Relaxed structures: amorphous Co55B31Cu7Fe7

A learned potential made each cell by melting and quenching, and DFT then relaxed it at 0 K.

A cell of the glass, with its volume free (B31Co54Cu7Fe7), relaxed in r2SCAN:
99
Lattice="9.7134 0 0 0 9.7134 0 0 0 9.7134" pbc="T T T"
Co 1.591 4.31 0.042
Co 9.635 0.854 0.184
Cu 4.406 4.513 0.156
B 7.829 5.277 0.189
Co 7.733 9.05 0.435
Co 7.117 1.603 0.635
B 3.12 3.002 0.667
Co 0.078 8.176 0.726
Co 8.806 3.395 0.832
Co 5.412 8.337 0.78
B 5.291 0.717 0.979
Co 9.556 5.75 1.12
Co 1.992 6.758 1.419
Co 3.296 1.095 1.481
Co 1.331 2.451 1.562
Co 6.483 4.792 1.622
Co 4.66 6.323 1.724
Fe 7.621 6.979 1.693
Co 5.152 2.731 1.79
Co 3.405 8.486 1.943
B 0.546 4.152 2.135
B 6.687 9.223 2.089
Co 1.089 0.007 2.211
B 7.314 2.96 2.171
Fe 2.748 4.535 2.193
B 0.125 7.364 2.496
Co 9.066 1.853 2.798
Co 8.582 9.028 2.923
Co 5.08 0.364 3.009
Co 8.516 4.443 3.175
Co 5.944 7.705 3.319
B 1.589 1.614 3.354
Co 0.927 5.719 3.394
B 6.774 5.787 3.441
Co 3.42 2.603 3.531
B 6.57 3.974 3.479
Co 4.722 4.787 3.499
Co 3.172 6.64 3.603
Co 6.732 1.962 3.795
B 4.115 8.413 3.812
B 6.831 9.643 3.894
Co 2.867 0.252 4.041
Co 1.039 3.395 4.077
Co 1.048 8.171 4.118
Fe 8.692 6.715 4.217
B 2.528 4.866 4.487
B 8.232 0.838 4.561
B 5.566 3.318 4.706
Co 0.488 0.713 4.786
B 6.769 6.91 4.931
B 1.614 6.559 5.09
Co 4.717 1.545 5.286
Co 8.55 2.791 5.271
Co 7.046 4.908 5.326
Co 7.895 8.668 5.326
Cu 4.872 6.363 5.409
Fe 5.321 8.972 5.368
Co 3.095 8.047 5.528
Co 3.924 3.933 5.627
Co 2.376 1.969 5.788
Co 0.114 5.07 5.791
B 2.027 9.616 5.897
B 1.924 4.047 5.996
Co 6.958 0.991 6.312
B 8.965 1.026 6.346
Cu 0.016 7.473 6.532
Co 2.596 5.912 6.634
Fe 6.112 3.205 6.773
B 8.205 4.033 6.786
Co 7.088 6.925 6.885
B 3.925 2.359 7.049
Co 0.592 2.947 6.988
B 6.552 8.828 7.006
B 5.244 1.309 7.235
Co 3.504 0.331 7.43
Co 0.864 0.489 7.396
Cu 4.976 5.262 7.546
Cu 4.74 7.784 7.531
Co 2.181 8.095 7.544
B 1.27 4.803 7.588
B 7.155 5.129 7.721
Co 8.329 9.292 7.795
Co 3.016 3.811 7.896
Co 8.39 2.177 8.037
B 6.519 1.893 8.346
Fe 9.148 4.622 8.449
B 0.342 8.508 8.462
Co 5.876 0.099 8.65
B 6.716 8.036 8.664
Co 1.1 6.493 8.775
Co 8.494 6.96 8.849
Co 2.161 1.837 8.964
Fe 4.603 2.142 9.115
B 0.375 2.724 9.08
Co 6.713 3.75 9.122
Cu 3.523 6.69 9.242
Co 6.179 6.263 9.354
B 4.061 0.065 9.523
Cu 2.124 9.156 9.651

A cell of the glass, with its volume free (B31Co56Cu7Fe7), relaxed in r2SCAN:
101
Lattice="9.8002 0 0 0 9.8002 0 0 0 9.8002" pbc="T T T"
Co 6.391 1.95 0.297
B 8.978 8.478 0.325
B 5.976 9.77 0.361
Co 6.587 4.252 0.507
Co 0.426 4.579 0.583
Co 1.042 7.247 0.593
Fe 3.741 3.029 0.739
Fe 6.962 7.976 0.672
Co 8.496 3.027 0.857
Fe 8.528 6.242 0.888
Co 4.465 5.387 0.955
B 2.653 6.322 1.192
Co 0.805 9.594 1.213
Co 8.031 0.239 1.412
B 6.388 6.07 1.409
Co 4.438 0.894 1.459
Co 1.426 2.278 1.611
Co 3.237 8.411 1.684
B 9.458 1.524 1.882
B 5.114 7.162 2.113
B 2.453 0.625 2.155
B 6.446 1.201 2.229
Co 2.279 4.529 2.179
B 0.483 5.83 2.155
Co 5.68 3.073 2.354
Co 9.307 7.975 2.431
Co 5.785 9.063 2.428
Fe 7.57 4.611 2.681
B 3.638 6.232 2.662
Co 0.006 3.858 2.785
B 4.064 4.195 2.829
B 1.727 8.938 2.997
Co 1.825 6.923 3.057
Fe 7.157 7.193 3.073
Co 8.049 2.098 3.204
Co 3.346 2.302 3.21
Co 5.472 5.474 3.24
Co 0.712 0.864 3.504
B 1.553 2.995 3.625
Cu 3.81 9.714 3.639
Co 7.847 9.459 3.94
Co 9.501 6.016 3.989
Co 5.783 1.309 4.131
Co 4.563 7.515 4.229
B 8.705 4.165 4.389
B 5.867 9.1 4.419
Co 3.23 5.379 4.478
Co 4.925 3.623 4.649
Co 0.586 8.413 4.598
B 8.514 7.627 4.724
Co 7.328 5.618 4.947
B 1.404 6.355 4.896
Co 0.089 2.705 4.953
B 8.55 1.179 5.061
B 4.021 1.526 5.07
B 5.23 5.796 5.232
Co 2.342 0.186 5.398
Cu 7.29 3.052 5.436
Co 2.591 2.901 5.5
B 0.374 0.55 5.551
Co 6.71 7.794 5.567
Co 2.59 7.493 5.979
Co 4.737 9.472 6.084
Co 6.853 0.776 6.236
Co 9.714 6.927 6.321
Co 8.738 9.105 6.348
Co 9.088 4.56 6.382
Co 1.657 5.112 6.486
Co 5.086 2.469 6.637
B 0.949 3.173 6.611
B 1.078 8.892 6.596
Co 3.977 4.723 6.657
B 3.423 1.263 6.771
Co 4.835 7.03 6.904
Co 8.979 1.682 7.028
Cu 6.375 4.883 6.966
B 6.83 8.827 7.202
Co 1.413 1.245 7.351
B 2.936 6.309 7.578
Fe 3.046 9.222 7.744
Co 2.892 2.948 7.948
Co 7.17 2.671 8.052
B 1.778 7.586 8.05
Cu 8.068 7.442 8.213
Co 0.313 3.507 8.354
Cu 0.384 6.049 8.434
B 4.324 5.626 8.459
Co 0.359 8.891 8.505
Fe 4.783 1.149 8.579
Cu 8.134 4.871 8.645
Co 5.472 8.583 8.563
Co 7.628 0.151 8.706
Co 5.023 3.746 8.709
Co 6.071 6.279 9.095
Co 2.482 4.919 9.247
Co 3.436 7.225 9.303
Cu 9.729 1.378 9.44
B 1.746 2.958 9.628
B 2.137 8.775 9.589
Co 2.526 0.981 9.658
B 3.967 9.237 9.764

A cell of the glass, with its volume free (B31Co54Cu7Fe7), relaxed in r2SCAN:
99
Lattice="9.6983 0 0 0 9.6983 0 0 0 9.6983" pbc="T T T"
B 1.214 8.248 0.072
Co 6.851 5.744 0.259
Fe 7.04 1.115 0.411
Cu 0.938 1.836 0.426
Co 9.275 9.498 0.384
Co 3.02 9 0.541
Co 5.967 3.324 0.603
B 8.753 4.982 0.55
Co 9.347 6.859 0.617
Co 5.572 8.774 0.65
Co 3.245 3.064 0.683
Co 1.043 4.481 0.667
Co 2.222 6.596 0.729
Co 4.434 5.302 0.928
B 4.159 7.343 1.008
Co 8.408 3.083 1.077
Co 4.706 1.16 1.366
B 7.415 7.419 1.487
B 7.563 9.16 1.463
B 2.661 1.207 1.576
B 1.079 7.809 1.862
B 6.094 4.812 2.036
Co 1.246 0.068 2.275
Co 7.922 5.665 2.437
Co 5.66 6.91 2.359
Co 8.762 1.082 2.497
Fe 2.552 4.422 2.516
Co 1.052 2.66 2.631
Co 0.749 5.858 2.596
Co 4.601 3.273 2.653
Co 8.901 8.212 2.663
Co 6.723 2.277 2.8
Co 3.221 6.69 2.798
Fe 3.779 8.952 2.78
B 4.601 5.265 2.925
Co 6.277 9.35 3.06
B 4.974 1.19 3.374
Cu 8.743 3.669 3.544
Co 2.997 1.409 3.574
Co 1.32 7.965 3.897
B 0.131 9.626 3.968
Co 6.131 4.683 4.098
B 5.175 7.904 4.101
Co 7.222 7.255 4.224
B 2.007 6.082 4.365
B 6.308 1.036 4.524
Co 1.229 4.254 4.634
Co 3.693 4.878 4.59
Co 9.402 6.128 4.571
B 9.159 8.104 4.733
B 2.401 9.429 4.709
Co 0.319 1.826 4.813
B 2.715 2.974 4.78
Co 4.822 2.532 4.911
B 7.848 5.111 4.86
Co 8.068 0.125 4.965
Co 3.385 7.553 5.041
Co 4.5 0.021 5.148
Co 7.172 2.814 5.234
B 6.353 8.867 5.253
Fe 5.608 6.606 5.771
B 5.154 4.419 5.908
Co 0.561 9.333 6.046
Co 2.484 1.214 6.109
Co 9.078 3.795 6.135
B 8.38 1.624 6.214
B 1.462 2.976 6.207
Cu 1.174 6.98 6.209
Co 8.102 7.516 6.472
B 2.572 8.851 6.492
Co 6.268 1.004 6.584
Co 6.983 4.871 6.631
B 4.334 1.615 6.696
Fe 3.507 3.499 6.722
Cu 3.509 5.87 6.777
B 5.658 3.007 6.865
B 4.056 7.854 6.929
Cu 1.262 4.83 7.202
Co 5.96 8.389 7.216
Co 0.266 1.76 7.329
Fe 8.219 0.132 7.76
Co 7.427 2.669 7.946
B 6.666 6.468 7.918
Fe 3.994 9.65 8.045
Co 0.003 7.975 8.138
Co 8.654 5.802 8.161
Co 2.467 7.574 8.185
Co 1.561 0.111 8.318
Co 2.297 2.551 8.292
Co 5.303 4.557 8.308
B 6.131 0.171 8.533
Co 5.015 1.977 8.605
Cu 9.472 3.624 8.656
Cu 2.917 4.935 8.846
B 0.995 6.258 8.782
Co 4.779 6.929 8.768
Co 7.438 8.021 9.128
B 8.835 1.636 9.18
B 3.169 1.202 9.535

A cell of the glass, with its volume free (B31Co56Cu7Fe7), relaxed in r2SCAN:
101
Lattice="9.7574 0 0 0 9.7574 0 0 0 9.7574" pbc="T T T"
Co 3.773 8.104 0.026
Co 0.195 0.031 0.091
Co 8.292 6.116 0.115
Co 1.904 4.309 0.5
B 5.563 8.961 0.471
Co 4.159 5.829 0.613
Co 1.796 6.642 0.738
B 6.2 2.927 0.801
Co 5.276 1.073 0.894
Co 2.04 1.824 1.039
Fe 4.072 3.301 1.108
B 6.466 5.997 1.103
Co 7.798 1.689 1.231
Co 9.567 7.707 1.361
Fe 0.153 2.832 1.708
Fe 7.442 8.91 1.656
Co 2.145 9.176 1.697
Cu 7.574 4.165 1.845
B 4.255 9.234 1.757
Co 0.091 5.332 1.882
B 3.349 7.313 1.946
Co 5.434 7.503 2.091
Cu 9.496 0.271 2.4
Co 5.394 4.968 2.433
B 2.404 3.09 2.597
Co 2.865 5.069 2.615
Co 7.732 6.445 2.639
Co 3.658 1.279 2.75
Co 5.955 2.446 2.843
B 7.522 0.975 3.08
Cu 1.564 7.113 3.086
B 4.191 3.467 3.172
B 4.158 6.469 3.311
Co 5.777 9.714 3.274
Co 1.372 1.524 3.425
B 6.876 7.923 3.594
Co 3.647 8.595 3.637
B 1.652 9.279 3.62
Fe 8.543 2.792 3.672
Co 0.869 4.066 3.771
B 8.827 5.157 3.813
Cu 9.169 8.075 3.844
Fe 6.749 4.498 4.407
B 4.583 1.286 4.481
Co 4.376 4.957 4.638
B 2.338 5.16 4.613
Co 8.759 0.681 4.696
Co 2.941 2.988 4.67
B 5.107 3.087 4.792
Co 5.35 7.205 4.764
Fe 6.604 1.553 4.989
B 0.81 0.106 5.105
Co 0.577 6.137 5.093
Co 1.751 8.137 5.202
Co 7.815 6.485 5.257
Co 2.742 0.598 5.362
Co 7.232 8.784 5.388
Cu 0.654 2.268 5.517
Co 8.939 4.334 5.74
B 3.661 8.2 5.663
B 8.35 2.446 5.807
Co 5.056 9.515 5.784
Co 3.093 6.34 6.058
Co 9.48 8.554 6.308
Co 4.464 1.967 6.392
B 2.447 2.396 6.544
Co 1.66 4.346 6.453
Co 6.554 3.306 6.57
Co 5.878 5.655 6.615
B 9.259 6.403 6.814
B 1.254 6.856 6.854
Co 8.025 0.86 6.96
Co 4.022 4.214 7.013
B 6.103 1.186 7.243
Co 4.883 7.612 7.298
B 6.429 9.13 7.254
B 3.05 0.94 7.398
Co 0.941 0.736 7.492
Co 2.569 8.527 7.452
Co 9.443 2.91 7.628
Co 7.683 7.545 7.625
Co 7.863 5.099 7.667
B 8.979 9.257 8.146
Co 4.769 0.06 8.277
Fe 0.515 5.143 8.407
B 4.718 5.814 8.376
Co 2.693 6.128 8.373
Co 2.341 2.785 8.454
Co 0.321 7.543 8.544
Cu 7.15 2.426 8.735
Cu 4.797 2.513 8.704
B 8.879 1.273 8.751
B 3.706 4.348 9.03
Co 7.179 9.665 9.106
Co 2.658 0.436 9.242
B 0.643 2.04 9.306
Co 6.121 4.636 9.368
Co 6.101 7.239 9.359
B 8.377 8.151 9.52
B 1.76 8.463 9.509
Co 8.886 3.817 9.656
